Relaxed surfaces of Cu3Se2 (P-421m)

Miller indices refer to the conventional cell with roughly a = 6.4 Å, c = 4.3 Å. A slab's termination, or an adsorbate's site, needn't be the most stable one. Unless it was free, the lattice is the bulk crystal's, which may come from another functional.

A (301) slab with CO added as an adsorbate (CCu30OSe20), relaxed in r2SCAN with the first 25 atoms held:
52
Lattice="6.3368 0 0 0 14.4229 0 0 0 22.6787" pbc="T T F"
Se 4.971 10.594 5.768
Se 5.213 3.406 6.147
Se 1.549 6.077 6.122
Se 1.423 13.326 6.168
Cu 3.156 11.861 6.349
Cu 3.309 4.651 6.481
Cu 5.552 5.689 6.623
Cu 5.401 12.816 6.609
Cu 0.906 11.118 6.929
Cu 3.251 9.439 7.065
Cu 1.015 3.993 7.162
Se 4.593 7.434 7.849
Se 4.733 0.245 7.902
Cu 3.98 2.624 8.023
Cu 5.488 9.739 8.049
Cu 2.162 7.106 8.179
Cu 0.861 14.387 8.251
Se 1.688 2.25 8.533
Se 1.459 9.514 8.587
Cu 3.1 13.029 8.661
Cu 6.296 7.684 9.586
Se 4.583 11.237 9.752
Se 4.804 4.121 9.853
Cu 5.383 13.534 9.939
Cu 3.999 6.403 10.017
Cu 0.834 3.851 10.16
Cu 2.198 11.124 10.248
Se 1.639 6.138 10.335
Se 1.409 13.416 10.433
Cu 3.149 2.524 10.581
Cu 6.241 11.611 11.508
Se 4.589 0.675 11.618
Se 4.88 8.004 11.642
Cu 4.003 10.26 11.895
Cu 5.341 3.072 11.965
Cu 2.34 0.345 12.231
Cu 0.838 7.667 12.164
Se 1.454 2.809 12.304
Se 1.605 10.089 12.362
Cu 4.187 6.255 12.993
Cu 0.076 0.906 13.1
Cu 2.388 4.563 13.537
Cu 2.421 12.099 13.491
Cu 0.151 5.605 13.69
Cu 0.087 12.815 13.709
Se 4.664 11.427 13.893
Cu 4.207 14.003 13.897
Se 4.73 4.163 14.004
Se 2.056 6.849 14.028
Se 1.699 14.188 14.53
C 4.672 0.456 15.457
O 4.937 0.949 16.443
